Relaxed point defects in Li2CdSnS4 (Pmn21)

Each is one defect in a periodic cell, named by the atoms that it adds and removes. Nearby atoms may have rearranged, and its site needn't be the most stable one. Unless it was free, the lattice is the bulk crystal's, which may come from another functional.

One S vacancy (Cd6Li12S23Sn6, charge -1, atomic moments summing to 0.5 μB), loosely relaxed in r2SCAN:
47
Lattice="0 6.9821 -6.5368 8.0019 0 -6.5368 -8.0019 -6.9821 -6.5368" pbc="T T T"
Li -1.979 -1.192 -16.341
S 0.009 -2.177 -15.481
S -2.079 1.135 -15.547
S 2.046 1.094 -15.531
Cd -3.859 -2.387 -13.074
Li -2.032 1.108 -13.081
Li 1.986 1.327 -13.144
Cd 4.046 4.61 -13.067
Sn 0.418 -2.045 -12.986
S 0.052 -4.493 -12.438
S -0.026 2.356 -12.391
S -6.022 -1.171 -12.323
S -1.863 -1.155 -12.25
S 6.111 5.875 -12.277
S 4.009 2.19 -12.243
Cd -0.025 -4.618 -9.932
Li -6.027 -1.23 -9.889
Li -2.06 -1.205 -9.852
Sn -4.02 2.247 -9.855
Sn -4.009 -4.667 -9.844
Sn 4.02 2.293 -9.834
Cd -0.05 2.381 -9.841
Li 2.01 5.795 -9.843
Li 2.035 -1.225 -9.556
S -4.049 -2.406 -9.073
S 4.019 -2.443 -9.099
S 2.06 1.12 -9.05
S 3.996 4.573 -9.124
S -5.924 -5.871 -9.014
S -0.028 -2.232 -8.977
S -2.086 1.109 -8.978
S 5.938 1.113 -9.008
S -0.013 4.772 -8.986
Sn -0.053 -2.3 -6.552
Li 1.978 1.168 -6.56
Sn 0.026 4.668 -6.568
Li -6.041 -5.809 -6.538
Li -1.982 1.123 -6.526
Li 6.086 1.253 -6.544
Cd -4.353 -2.243 -6.44
S -2.035 -1.188 -5.76
S 1.946 -1.147 -5.758
S -0.009 2.381 -5.83
S -4.023 -4.76 -5.701
S 3.999 2.173 -5.721
Li -2.027 -1.188 -3.33
Cd 0.021 2.454 -3.228
